Relaxed surfaces of AuZn4 (I4/m)

Miller indices refer to the conventional cell with roughly a = 6.2 Å, c = 4.0 Å. A slab's termination, or an adsorbate's site, needn't be the most stable one. Unless it was free, the lattice is the bulk crystal's, which may come from another functional.

A (121) slab (4 Au and 16 Zn atoms), relaxed in RPBE:
20
Lattice="4.9081 0 0 2.3934 7.0488 0 0 0 21.1973" pbc="T T F"
Zn 1.605 2.835 6.906
Zn 4.082 4.231 6.88
Zn 6.512 5.625 6.951
Zn 4.031 7.046 6.958
Au 4.076 1.437 7.098
Zn 3.237 5.63 9.341
Zn 5.655 7.035 9.35
Zn 0.872 1.42 9.403
Zn 3.237 2.863 9.41
Au 5.695 4.241 9.503
Au 0.011 0.017 11.694
Zn 2.469 1.394 11.788
Zn 4.834 2.837 11.794
Zn 2.444 4.272 11.848
Zn 4.862 5.676 11.857
Au 1.63 2.821 14.1
Zn 4.069 4.261 14.239
Zn 6.495 5.682 14.246
Zn 1.624 0.027 14.317
Zn 4.101 1.423 14.291

A (121) slab with H added as an adsorbate (8 Au, 1 H and 32 Zn atoms), relaxed in RPBE with the first 20 atoms held:
41
Lattice="-2.5147 7.0488 0 -9.8161 0 0 0 0 21.1973" pbc="T T F"
Zn -10.643 4.231 5.63
Zn -5.734 4.231 5.63
Zn -8.211 2.835 5.656
Zn -3.303 2.835 5.656
Zn -8.212 5.625 5.701
Zn -3.304 5.625 5.701
Zn -10.694 7.046 5.708
Zn -5.786 7.046 5.708
Au -5.741 1.437 5.848
Au -0.832 1.437 5.848
Zn -11.487 5.63 8.091
Zn -6.579 5.63 8.091
Zn -9.069 7.035 8.1
Zn -4.161 7.035 8.1
Zn -8.944 1.42 8.153
Zn -4.036 1.42 8.153
Zn -6.579 2.863 8.16
Zn -1.671 2.863 8.16
Au -9.029 4.241 8.253
Au -4.121 4.241 8.253
Au -7.434 7.048 10.475
Au -2.522 7.036 10.466
Zn -7.358 1.39 10.564
Zn -2.451 1.381 10.632
Zn -9.888 2.81 10.574
Zn -4.956 2.821 10.595
Zn -7.366 4.264 10.628
Zn -9.883 5.642 10.638
Zn -2.48 4.257 10.669
Zn -4.956 5.644 10.653
Au -8.187 2.789 12.874
Au -3.257 2.755 12.986
Zn -5.724 1.422 13.102
Zn -0.834 1.496 13.117
Zn -10.646 4.217 13.073
Zn -5.814 4.201 13.098
Zn -3.475 5.487 13.056
Zn -8.265 5.625 13.07
Zn -10.611 7.045 13.066
Zn -5.927 7.013 13.05
H -2.685 6.93 13.782

A (121) slab with H added as an adsorbate (8 Au, 1 H and 32 Zn atoms), relaxed in RPBE with the first 20 atoms held:
41
Lattice="-2.5147 7.0488 0 -9.8161 0 0 0 0 21.1973" pbc="T T F"
Zn -10.643 4.231 5.63
Zn -5.734 4.231 5.63
Zn -8.211 2.835 5.656
Zn -3.303 2.835 5.656
Zn -8.212 5.625 5.701
Zn -3.304 5.625 5.701
Zn -10.694 7.046 5.708
Zn -5.786 7.046 5.708
Au -5.741 1.437 5.848
Au -0.832 1.437 5.848
Zn -11.487 5.63 8.091
Zn -6.579 5.63 8.091
Zn -9.069 7.035 8.1
Zn -4.161 7.035 8.1
Zn -8.944 1.42 8.153
Zn -4.036 1.42 8.153
Zn -6.579 2.863 8.16
Zn -1.671 2.863 8.16
Au -9.029 4.241 8.253
Au -4.121 4.241 8.253
Au -4.905 0.002 10.511
Au -0.037 0.012 10.517
Zn -4.968 5.65 10.525
Zn -7.365 1.397 10.602
Zn -2.462 1.384 10.623
Zn -9.863 2.85 10.574
Zn -4.975 2.83 10.591
Zn -2.464 4.254 10.613
Zn -9.895 5.676 10.629
Zn -7.377 4.278 10.674
Au -3.235 2.858 12.913
Au -8.212 2.884 12.959
Zn -3.193 5.654 13.044
Zn -8.261 0.056 13.118
Zn -3.554 0.194 13.081
Zn -0.818 1.463 13.087
Zn -5.758 4.088 13.05
Zn -10.653 4.245 13.107
Zn -8.376 5.707 13.056
Zn -5.874 1.414 13.255
H -5.101 5.79 13.542

A (121) slab with H added as an adsorbate (8 Au, 1 H and 32 Zn atoms), relaxed in RPBE with the first 20 atoms held:
41
Lattice="-2.5147 7.0488 0 -9.8161 0 0 0 0 21.1973" pbc="T T F"
Zn -10.643 4.231 5.63
Zn -5.734 4.231 5.63
Zn -8.211 2.835 5.656
Zn -3.303 2.835 5.656
Zn -8.212 5.625 5.701
Zn -3.304 5.625 5.701
Zn -10.694 7.046 5.708
Zn -5.786 7.046 5.708
Au -5.741 1.437 5.848
Au -0.832 1.437 5.848
Zn -11.487 5.63 8.091
Zn -6.579 5.63 8.091
Zn -9.069 7.035 8.1
Zn -4.161 7.035 8.1
Zn -8.944 1.42 8.153
Zn -4.036 1.42 8.153
Zn -6.579 2.863 8.16
Zn -1.671 2.863 8.16
Au -9.029 4.241 8.253
Au -4.121 4.241 8.253
Au -9.767 0.007 10.452
Au -4.842 0.01 10.468
Zn -7.33 1.409 10.616
Zn -2.412 1.414 10.608
Zn -9.887 2.81 10.592
Zn -4.987 2.808 10.581
Zn -7.401 4.242 10.632
Zn -2.495 4.242 10.616
Zn -9.859 5.678 10.639
Zn -4.941 5.661 10.593
Au -4.181 4.229 12.909
Zn -6.41 0.003 13.007
Zn -8.898 1.548 12.988
Zn -1.708 2.837 13.049
Au -9.091 4.271 12.985
Zn -4.243 7.026 13.015
Zn -4.086 1.424 13.051
Zn -6.556 2.832 13.092
Zn -11.514 5.541 13.098
Zn -6.62 5.61 13.11
H -9.665 0.085 13.746

A (121) slab (8 Au and 32 Zn atoms), relaxed in RPBE with the first 20 atoms held:
40
Lattice="-2.5147 7.0488 0 -9.8161 0 0 0 0 21.1973" pbc="T T F"
Zn -10.643 4.231 5.63
Zn -5.734 4.231 5.63
Zn -8.211 2.835 5.656
Zn -3.303 2.835 5.656
Zn -8.212 5.625 5.701
Zn -3.304 5.625 5.701
Zn -10.694 7.046 5.708
Zn -5.786 7.046 5.708
Au -5.741 1.437 5.848
Au -0.832 1.437 5.848
Zn -11.487 5.63 8.091
Zn -6.579 5.63 8.091
Zn -9.069 7.035 8.1
Zn -4.161 7.035 8.1
Zn -8.944 1.42 8.153
Zn -4.036 1.42 8.153
Zn -6.579 2.863 8.16
Zn -1.671 2.863 8.16
Au -9.029 4.241 8.253
Au -4.121 4.241 8.253
Au -9.767 0.013 10.488
Au -4.858 0.008 10.471
Zn -7.325 1.413 10.604
Zn -2.417 1.416 10.603
Zn -9.888 2.823 10.601
Zn -4.98 2.822 10.594
Zn -7.402 4.234 10.625
Zn -2.493 4.239 10.627
Zn -9.852 5.674 10.619
Zn -4.946 5.677 10.615
Au -9.047 4.246 12.942
Au -4.141 4.248 12.936
Zn -9.01 1.426 13.047
Zn -4.103 1.425 13.029
Zn -6.51 0 13.08
Zn -1.587 0.004 13.08
Zn -6.581 2.84 13.078
Zn -1.672 2.848 13.083
Zn -11.5 5.671 13.12
Zn -6.592 5.661 13.108

A (121) slab with CO added as an adsorbate (8 Au, 1 C, 1 O and 32 Zn atoms), relaxed in RPBE with the first 20 atoms held:
42
Lattice="-2.5147 7.0488 0 -9.8161 0 0 0 0 21.1973" pbc="T T F"
Zn -10.643 4.231 5.63
Zn -5.734 4.231 5.63
Zn -8.211 2.835 5.656
Zn -3.303 2.835 5.656
Zn -8.212 5.625 5.701
Zn -3.304 5.625 5.701
Zn -10.694 7.046 5.708
Zn -5.786 7.046 5.708
Au -5.741 1.437 5.848
Au -0.832 1.437 5.848
Zn -11.487 5.63 8.091
Zn -6.579 5.63 8.091
Zn -9.069 7.035 8.1
Zn -4.161 7.035 8.1
Zn -8.944 1.42 8.153
Zn -4.036 1.42 8.153
Zn -6.579 2.863 8.16
Zn -1.671 2.863 8.16
Au -9.029 4.241 8.253
Au -4.121 4.241 8.253
Zn -7.347 1.394 10.527
Zn -2.475 1.414 10.517
Zn -9.883 2.799 10.496
Au -7.407 7.04 10.491
Zn -4.981 2.828 10.57
Zn -7.393 4.227 10.615
Zn -4.986 5.653 10.581
Zn -2.476 4.272 10.687
Zn -9.874 5.645 10.673
Au -2.509 7.028 10.664
Au -8.204 2.718 12.901
Au -3.321 2.838 12.903
Zn -0.92 1.446 12.957
Zn -10.57 4.112 12.978
Zn -8.171 5.607 13.046
Zn -3.588 5.59 13.028
Zn -7.957 0.011 13.087
Zn -3.34 0.025 13.125
Zn -5.668 1.415 13.094
Zn -5.856 4.169 13.063
C -11.907 6.204 14.534
O -11.912 6.164 15.708

A (121) slab with CO added as an adsorbate (8 Au, 1 C, 1 O and 32 Zn atoms), relaxed in RPBE with the first 20 atoms held:
42
Lattice="-2.5147 7.0488 0 -9.8161 0 0 0 0 21.1973" pbc="T T F"
Zn -10.643 4.231 5.63
Zn -5.734 4.231 5.63
Zn -8.211 2.835 5.656
Zn -3.303 2.835 5.656
Zn -8.212 5.625 5.701
Zn -3.304 5.625 5.701
Zn -10.694 7.046 5.708
Zn -5.786 7.046 5.708
Au -5.741 1.437 5.848
Au -0.832 1.437 5.848
Zn -11.487 5.63 8.091
Zn -6.579 5.63 8.091
Zn -9.069 7.035 8.1
Zn -4.161 7.035 8.1
Zn -8.944 1.42 8.153
Zn -4.036 1.42 8.153
Zn -6.579 2.863 8.16
Zn -1.671 2.863 8.16
Au -9.029 4.241 8.253
Au -4.121 4.241 8.253
Au -7.495 7.037 10.423
Au -9.768 0.086 10.549
Zn -2.448 1.399 10.529
Zn -5.027 2.767 10.473
Zn -7.359 4.224 10.538
Zn -2.516 4.35 10.531
Zn -9.898 5.672 10.537
Zn -4.983 5.678 10.628
Zn -9.89 2.809 10.667
Zn -7.371 1.39 11.378
Au -3.261 2.911 12.693
Au -8.556 3.663 12.923
Zn -6.634 5.721 12.977
Zn -5.93 3.323 13.126
Zn -11.097 4.541 13.086
Zn -2.178 0.633 13.243
Zn -4.963 1.017 13.181
Zn -9.295 0.179 13.273
Zn -3.909 5.328 13.313
Zn -9.251 6.308 13.305
C -9.075 1.996 14.471
O -9.094 2.203 15.622

A (121) slab with CO added as an adsorbate (8 Au, 1 C, 1 O and 32 Zn atoms), relaxed in RPBE with the first 20 atoms held:
42
Lattice="-2.5147 7.0488 0 -9.8161 0 0 0 0 21.1973" pbc="T T F"
Zn -10.643 4.231 5.63
Zn -5.734 4.231 5.63
Zn -8.211 2.835 5.656
Zn -3.303 2.835 5.656
Zn -8.212 5.625 5.701
Zn -3.304 5.625 5.701
Zn -10.694 7.046 5.708
Zn -5.786 7.046 5.708
Au -5.741 1.437 5.848
Au -0.832 1.437 5.848
Zn -11.487 5.63 8.091
Zn -6.579 5.63 8.091
Zn -9.069 7.035 8.1
Zn -4.161 7.035 8.1
Zn -8.944 1.42 8.153
Zn -4.036 1.42 8.153
Zn -6.579 2.863 8.16
Zn -1.671 2.863 8.16
Au -9.029 4.241 8.253
Au -4.121 4.241 8.253
Au -4.843 0.048 10.434
Au -12.296 7.017 10.416
Zn -2.403 1.315 10.519
Zn -7.343 1.411 10.5
Zn -9.919 2.842 10.479
Zn -2.579 4.26 10.471
Zn -5.025 2.941 10.566
Zn -9.814 5.707 10.57
Zn -7.365 4.358 10.945
Zn -5.094 5.919 11.874
Au -8.492 2.611 12.753
Au -1.771 3.035 12.807
Zn -5.986 1.839 12.92
Zn -2.474 5.536 12.857
Zn -7.751 6.263 13.062
Zn -0.712 0.789 13.237
Zn -3.492 1.089 13.188
Zn -4.33 3.736 13.169
Zn -7.881 0.147 13.404
Zn -9.73 4.746 13.449
C -4.821 4.165 15.187
O -5.141 4.361 16.271

A (121) slab with CO added as an adsorbate (8 Au, 1 C, 1 O and 32 Zn atoms), relaxed in RPBE with the first 20 atoms held:
42
Lattice="-2.5147 7.0488 0 -9.8161 0 0 0 0 21.1973" pbc="T T F"
Zn -10.643 4.231 5.63
Zn -5.734 4.231 5.63
Zn -8.211 2.835 5.656
Zn -3.303 2.835 5.656
Zn -8.212 5.625 5.701
Zn -3.304 5.625 5.701
Zn -10.694 7.046 5.708
Zn -5.786 7.046 5.708
Au -5.741 1.437 5.848
Au -0.832 1.437 5.848
Zn -11.487 5.63 8.091
Zn -6.579 5.63 8.091
Zn -9.069 7.035 8.1
Zn -4.161 7.035 8.1
Zn -8.944 1.42 8.153
Zn -4.036 1.42 8.153
Zn -6.579 2.863 8.16
Zn -1.671 2.863 8.16
Au -9.029 4.241 8.253
Au -4.121 4.241 8.253
Au -9.762 0.007 10.471
Au -4.854 0.007 10.471
Zn -7.321 1.409 10.604
Zn -2.412 1.408 10.604
Zn -9.881 2.816 10.594
Zn -4.973 2.816 10.594
Zn -7.391 4.23 10.62
Zn -2.484 4.23 10.62
Zn -9.846 5.67 10.617
Zn -4.939 5.67 10.618
Au -9.033 4.233 12.93
Au -4.125 4.232 12.93
Zn -9 1.413 13.036
Zn -4.094 1.413 13.035
Zn -6.567 2.832 13.078
Zn -1.66 2.832 13.074
Zn -11.494 5.652 13.103
Zn -6.586 5.651 13.106
Zn -9.017 7.04 13.079
Zn -4.108 7.039 13.077
C -8.506 1.16 17.626
O -9.453 1.017 18.245

A (121) slab (6 Au and 24 Zn atoms), relaxed in r2SCAN+rVV10:
30
Lattice="4.749 0 0 2.287 6.8033 0 0 0 25.4306" pbc="T T F"
Zn 1.621 0.047 6.922
Zn 1.58 2.787 6.881
Zn 3.97 4.151 6.885
Zn 6.323 5.493 6.927
Au 3.97 1.436 7.073
Zn 3.118 5.48 9.246
Zn 3.169 0.019 9.277
Zn 0.845 1.363 9.289
Zn 3.133 2.767 9.299
Au 5.507 4.107 9.352
Zn 2.375 1.366 11.538
Zn 4.686 2.723 11.563
Zn 2.354 4.058 11.602
Zn 4.658 5.434 11.607
Au 2.29 6.8 11.59
Au 1.522 2.683 13.841
Zn 3.903 4.05 13.824
Zn 6.207 5.425 13.828
Zn 3.899 1.314 13.893
Zn 3.875 6.76 13.867
Zn 0.68 1.317 16.142
Au 3.053 5.376 16.079
Zn 5.428 6.717 16.131
Zn 3.104 2.661 16.153
Zn 5.443 4.004 16.185
Au 2.303 1.244 18.357
Zn 4.653 2.633 18.508
Zn 2.237 3.99 18.504
Zn 4.59 5.333 18.546
Zn 6.98 6.696 18.55

A (411) slab (16 Au and 64 Zn atoms), relaxed in r2SCAN+rVV10 with the first 30 atoms held:
80
Lattice="7.2351 0 0 0.7711 14.3341 0 0 0 25.3352" pbc="T T F"
Zn 6.605 6.155 10.704
Zn 6.99 13.322 10.704
Zn 2.489 3.863 11.03
Zn 2.874 11.03 11.03
Au 5.619 1.602 11.278
Au 6.005 8.769 11.278
Zn 1.9 6.508 11.526
Zn 2.285 13.675 11.526
Zn 5.019 4.217 11.853
Zn 5.405 11.384 11.853
Zn 0.986 1.911 12.093
Zn 1.371 9.078 12.093
Zn 4.49 6.787 12.42
Zn 4.876 13.954 12.42
Au 0.386 4.525 12.668
Au 0.771 11.693 12.668
Zn 3.516 2.264 12.915
Zn 3.901 9.431 12.915
Zn 7.021 7.14 13.242
Zn 7.406 14.307 13.242
Zn 2.987 4.834 13.482
Zn 3.373 12.001 13.482
Zn 6.107 2.543 13.809
Zn 6.492 9.71 13.809
Au 2.002 0.282 14.057
Au 2.387 7.449 14.057
Zn 5.517 5.188 14.305
Zn 5.903 12.355 14.305
Zn 1.401 2.896 14.632
Zn 1.787 10.063 14.632
Zn 0.443 6.925 7.568
Zn 1.002 11.997 7.634
Zn 2.34 14.28 7.695
Zn 3.946 0.997 7.941
Zn 6.931 9.472 7.896
Zn 4.506 9.669 7.883
Zn 3.438 12.027 7.874
Au 6.93 14.145 7.967
Zn 6.264 2.376 8.066
Zn 2.863 7.411 8.095
Zn 4.101 3.668 8.278
Zn 6.254 4.964 8.284
Zn 5.869 11.801 8.276
Au 1.848 2.472 8.447
Zn 1.793 5.031 8.391
Zn 5.459 7.446 8.566
Au 2.13 9.917 8.627
Zn 0.4 0.873 9.821
Zn 0.816 8.037 9.842
Au 3.95 5.765 9.929
Au 4.38 13.091 10.011
Zn 7.187 3.539 10.215
Zn 7.424 10.763 10.225
Zn 3.062 1.295 10.512
Zn 3.501 8.47 10.458
Zn 4.559 0.588 14.823
Zn 4.891 7.748 14.878
Zn 0.968 5.455 15.11
Zn 1.205 12.679 15.12
Au 4.012 3.127 15.325
Au 4.442 10.453 15.407
Zn 7.221 1.011 15.514
Zn 7.576 8.181 15.493
Au 6.262 6.301 16.708
Zn 2.932 8.772 16.769
Zn 6.598 11.187 16.944
Au 6.543 13.746 16.889
Zn 2.523 4.417 17.059
Zn 2.138 11.254 17.051
Zn 4.291 12.55 17.057
Zn 5.528 8.807 17.24
Zn 2.128 13.842 17.27
Zn 3.674 0.887 17.394
Au 1.462 2.073 17.369
Zn 1.461 6.746 17.439
Zn 4.953 4.191 17.461
Zn 3.885 6.549 17.452
Zn 6.051 1.938 17.64
Zn 7.389 4.221 17.701
Zn 0.713 9.293 17.767

A (132) slab (8 Au and 32 Zn atoms), relaxed in r2SCAN+rVV10 with the first 16 atoms held:
40
Lattice="4.749 0 0 -1.6997 11.1516 0 0 0 24.831" pbc="T T F"
Au 2.287 6.666 10.375
Zn -0.089 8.021 10.62
Zn 2.221 9.354 10.919
Zn -0.109 10.644 11.191
Zn 3.901 0.825 11.49
Au 1.525 2.18 11.735
Zn 3.897 3.536 11.981
Zn 1.459 4.869 12.279
Zn -0.871 6.158 12.552
Zn 1.439 7.491 12.85
Au -0.937 8.846 13.096
Zn 1.435 10.201 13.341
Zn 0.696 0.383 13.64
Zn 3.115 1.672 13.912
Zn 0.677 3.005 14.211
Au 3.049 4.361 14.456
Zn 0.678 2.255 7.298
Zn 3.167 3.567 7.309
Au 0.805 4.833 7.582
Zn 3.167 6.137 7.673
Zn 0.82 7.397 7.956
Zn 2.702 1.212 8.317
Zn 3.201 8.632 8.321
Zn 0.848 9.842 8.654
Au 0.244 0.081 8.915
Zn -0.232 2.675 9.664
Zn 2.221 3.966 9.797
Zn -0.132 5.371 10.024
Zn 0.719 5.655 14.807
Zn 3.115 7.061 15.034
Zn 0.82 8.351 15.167
Au 0.343 10.945 15.916
Zn 4.489 1.184 16.177
Zn 2.136 2.395 16.51
Zn 2.634 9.815 16.514
Zn -0.233 3.629 16.875
Zn 2.17 4.89 17.158
Au -0.217 6.194 17.249
Zn 2.17 7.459 17.522
Zn -0.091 8.772 17.533

A (141) slab (8 Au and 32 Zn atoms), relaxed in r2SCAN+rVV10:
40
Lattice="7.1774 0 0 0.3886 7.2246 0 0 0 24.9867" pbc="T T F"
Zn 5.298 3.332 7.382
Zn 4.555 0.873 7.553
Zn 2.893 3 7.66
Zn 2.042 0.499 7.848
Au 4.033 5.614 7.809
Zn 1.516 5.148 8.175
Zn 0.507 2.604 8.298
Au 6.879 0.067 8.897
Zn 6.364 4.785 9.173
Zn 5.454 2.193 9.741
Zn 4.822 6.92 9.992
Zn 3.846 4.363 10.135
Au 2.871 1.876 10.289
Zn 2.306 6.536 10.525
Zn 1.33 4.043 10.824
Zn 0.399 1.507 11.228
Zn 6.992 6.236 11.48
Au 6.038 3.706 11.847
Zn 5.085 1.132 12.204
Zn 4.472 5.873 12.375
Zn 3.482 3.336 12.612
Zn 2.481 0.851 12.782
Au 1.917 5.502 13.14
Zn 0.963 2.972 13.506
Zn 7.167 0.476 13.759
Zn 6.625 5.165 14.163
Zn 5.648 2.672 14.462
Au 4.695 0.107 14.698
Zn 4.109 4.845 14.852
Zn 3.132 2.288 14.995
Zn 2.501 7.016 15.245
Zn 1.59 4.423 15.814
Au 0.687 1.916 16.09
Zn 7.448 6.605 16.689
Zn 6.438 4.06 16.812
Zn 5.524 1.485 17.139
Au 3.921 3.594 17.177
Zn 5.062 6.208 17.326
Zn 3.011 1.11 17.434
Zn 2.656 5.876 17.605

A (132) slab (8 Au and 32 Zn atoms), relaxed in r2SCAN+rVV10 with the first 16 atoms held:
40
Lattice="4.749 0 0 -1.6997 11.1516 0 0 0 24.805" pbc="T T F"
Zn -0.089 8.021 10.322
Zn 2.221 9.354 10.62
Zn -0.109 10.644 10.893
Zn 3.901 0.825 11.191
Au 1.525 2.18 11.437
Zn 3.897 3.536 11.682
Zn 1.459 4.869 11.981
Zn -0.871 6.158 12.253
Zn 1.439 7.491 12.552
Au -0.937 8.846 12.797
Zn 1.435 10.201 13.043
Zn 0.696 0.383 13.341
Zn 3.115 1.672 13.614
Zn 0.677 3.005 13.912
Au 3.049 4.361 14.158
Zn 0.673 5.716 14.403
Zn 3.297 3.862 7.205
Zn 3.295 6.369 7.368
Au 0.946 4.977 7.477
Zn 0.909 7.584 7.684
Zn 3.243 8.797 7.99
Zn 0.829 10.059 8.318
Zn 2.505 1.494 8.611
Au 0.145 0.151 8.731
Zn 0.091 2.742 8.931
Zn 2.342 3.989 9.605
Zn -0.132 5.372 9.816
Au 2.287 6.709 10.061
Zn 2.976 7.051 14.756
Zn 0.67 8.327 15.052
Zn 2.981 9.707 15.207
Au 0.516 11.034 15.651
Zn 4.567 1.163 15.973
Zn 2.154 2.443 16.236
Zn -0.235 3.655 16.565
Zn 2.119 4.905 16.832
Au -0.277 6.252 16.855
Zn 2.05 7.372 17.426
Zn -0.512 8.842 17.434
Zn 1.843 9.849 17.534

A (111) slab (8 Au and 32 Zn atoms), relaxed in r2SCAN+rVV10:
40
Lattice="7.2351 0 0 -2.0015 6.9527 0 0 0 25.4361" pbc="T T F"
Zn 4.929 4.379 7.304
Zn 2.427 5.097 7.562
Zn 4.497 6.808 7.676
Au -0.17 5.782 7.86
Zn 3.913 0.524 8.037
Zn 1.299 1.337 8.271
Zn 6.044 2.184 8.505
Au 3.424 2.926 8.877
Zn 0.889 3.692 9.187
Zn 5.664 4.455 9.827
Zn 3.141 5.372 10.082
Zn 0.6 6.206 10.34
Au -0.011 0.041 10.553
Zn 4.641 0.952 10.67
Zn 2.088 1.769 10.976
Zn -0.488 2.575 11.319
Zn 4.18 3.366 11.724
Au 1.588 4.239 12.008
Zn -0.998 5.023 12.349
Zn 3.701 5.855 12.643
Zn 1.147 6.834 12.794
Zn 0.613 0.714 13.087
Au 5.262 1.497 13.428
Zn 2.67 2.37 13.712
Zn 0.102 3.161 14.117
Zn 4.761 3.968 14.46
Zn 2.209 4.785 14.766
Au -0.375 5.696 14.883
Zn 4.248 6.483 15.096
Zn 3.709 0.364 15.354
Zn 1.185 1.281 15.61
Zn 5.961 2.045 16.249
Au 3.426 2.81 16.559
Zn 0.806 3.552 16.931
Zn 5.551 4.399 17.165
Zn 2.937 5.212 17.399
Au 5.018 6.907 17.576
Zn 0.351 5.881 17.76
Zn 4.422 0.639 17.874
Zn 1.921 1.357 18.132

A (411) slab (8 Au and 32 Zn atoms), relaxed in r2SCAN+rVV10 with the first 16 atoms held:
40
Lattice="7.1774 0 0 -0.3886 7.2246 0 0 0 25.0874" pbc="T T F"
Zn 5.723 2.944 10.463
Zn 0.677 6.265 10.704
Zn 3.186 2.278 11.03
Au 5.276 5.525 11.278
Zn 0.576 1.547 11.526
Zn 2.697 4.785 11.853
Zn 5.217 0.882 12.093
Zn 0.159 4.119 12.42
Au 2.638 0.142 12.668
Zn 4.727 3.389 12.915
Zn -0.33 6.627 13.242
Zn 2.19 2.723 13.482
Zn 4.31 5.961 13.809
Au 6.789 1.984 14.057
Zn 1.701 5.231 14.305
Zn 4.21 1.244 14.632
Zn 2.394 0.59 7.633
Au -0.312 6.618 7.667
Zn 2.401 3.011 7.753
Zn 4.296 6.415 7.779
Zn 0.101 1.986 8.027
Zn 6.017 4.241 7.957
Zn 1.86 5.432 8.151
Au 4.619 1.861 8.314
Zn 3.808 4.361 9.375
Zn 6.217 0.363 9.796
Au 1.096 3.659 9.984
Zn 3.186 6.98 10.146
Zn 6.394 4.492 14.868
Zn 1.696 0.694 15.13
Au 3.816 3.827 15.282
Zn 5.651 7.181 15.667
Au 0.532 5.988 16.701
Zn 3.767 -0.001 17.084
Zn 2.62 2.273 17.097
Zn 5.215 2.311 17.083
Zn 5.2 5.161 17.233
Zn 0.332 1.204 17.296
Zn 2.667 4.837 17.412
Zn 0.311 3.597 17.48

A (112) slab (6 Au and 24 Zn atoms), relaxed in r2SCAN+rVV10 with the first 12 atoms held:
30
Lattice="4.749 0 0 0 8.7023 0 0 0 24.3451" pbc="T T F"
Zn 1.61 5.255 10.262
Zn 2.376 7.798 10.597
Zn 3.158 1.758 10.939
Au 3.987 4.351 11.301
Zn 0.066 6.945 11.663
Zn 0.848 0.904 12.005
Zn 1.614 3.447 12.34
Zn 2.396 6.109 12.682
Au 3.224 0 13.044
Zn 4.053 2.593 13.406
Zn 0.086 5.255 13.748
Zn 0.852 7.798 14.083
Zn 1.38 2.221 7.444
Zn 2.559 4.514 7.482
Zn 1.138 6.755 8.031
Zn 2.402 0.091 8.088
Zn 3.703 2.15 8.182
Au 0.171 4.387 8.203
Zn 3.539 6.497 8.757
Au 4.721 0.05 9.558
Zn 0.844 2.584 10.03
Zn 1.618 1.768 14.315
Au 2.49 4.301 14.787
Zn 3.672 6.556 15.588
Au 2.291 8.666 16.142
Zn 3.508 2.201 16.163
Zn 0.06 4.26 16.257
Zn 1.324 6.299 16.314
Zn 1.082 2.131 16.901
Zn 4.652 8.539 16.863

A (231) slab (7 Au and 28 Zn atoms), relaxed in r2SCAN+rVV10 with the first 13 atoms held:
35
Lattice="4.749 0 0 -0.9373 9.7423 0 0 0 24.8332" pbc="T T F"
Zn 1.459 5.789 10.517
Zn 3.897 4.453 10.805
Au 1.525 3.12 11.149
Zn 3.901 1.786 11.494
Zn 1.591 0.451 11.782
Zn 2.983 8.908 12.074
Zn 0.673 7.573 12.362
Au 3.049 6.239 12.707
Zn 0.677 4.906 13.052
Zn 3.115 3.57 13.339
Zn 0.696 2.285 13.632
Zn 3.135 0.95 13.919
Au -0.175 9.359 14.264
Zn 1.109 0.171 7.242
Zn 2.509 8.874 7.31
Zn 0.023 7.432 7.356
Au 2.384 6.339 8.035
Zn 0.041 5 8.156
Zn 2.461 3.777 8.487
Zn 0.126 2.512 8.729
Zn 2.477 1.308 9.043
Au 3.768 9.72 9.675
Zn 1.392 8.384 9.797
Zn 3.895 7.053 10.152
Zn 2.238 8.089 14.691
Zn -0.042 6.753 14.859
Zn 2.252 5.388 15.111
Zn -0.2 3.996 15.67
Au 2.182 2.75 15.952
Zn 4.584 1.452 16.355
Zn 2.228 0.235 16.731
Zn 3.706 8.718 16.974
Au 3.745 6.097 17.213
Zn 1.349 7.471 17.278
Zn 1.392 4.901 17.526

A (201) slab (9 Au and 36 Zn atoms), relaxed in r2SCAN+rVV10:
45
Lattice="6.1535 0 0 0 9.7873 0 0 0 24.729" pbc="T T F"
Zn 5.347 7.692 7.273
Zn 5.956 0.483 7.482
Zn 0.899 5.795 7.722
Zn 1.579 8.402 7.714
Au 0.391 3.089 7.778
Zn 2.195 1.224 7.915
Zn 2.766 3.974 8.176
Au 3.296 6.584 8.58
Zn 3.859 9.243 8.743
Zn 4.383 2.047 8.974
Zn 5.038 4.68 9.175
Zn 5.649 7.215 9.803
Au 0.052 0.032 10.15
Zn 0.671 2.669 10.329
Zn 1.299 5.32 10.375
Zn 1.949 7.968 10.535
Zn 2.563 0.8 10.753
Au 3.113 3.446 11.088
Zn 3.688 6.1 11.362
Zn 4.223 8.698 11.651
Zn 4.898 1.608 11.853
Zn 5.515 4.231 11.993
Au 0 6.828 12.364
Zn 0.638 9.425 12.736
Zn 1.256 2.261 12.876
Zn 1.93 4.958 13.078
Zn 2.465 7.556 13.367
Au 3.04 0.423 13.641
Zn 3.591 3.068 13.976
Zn 4.205 5.688 14.194
Zn 5.483 1.199 14.4
Zn 4.855 8.336 14.354
Au 6.102 3.837 14.579
Zn 0.504 6.441 14.926
Zn 1.115 8.976 15.554
Zn 1.77 1.822 15.755
Zn 2.295 4.413 15.986
Au 2.858 7.072 16.149
Zn 3.388 9.682 16.553
Zn 3.958 2.645 16.814
Au 5.762 0.78 16.951
Zn 4.575 5.254 17.015
Zn 5.254 7.861 17.007
Zn 0.198 3.386 17.247
Zn 0.807 5.964 17.456
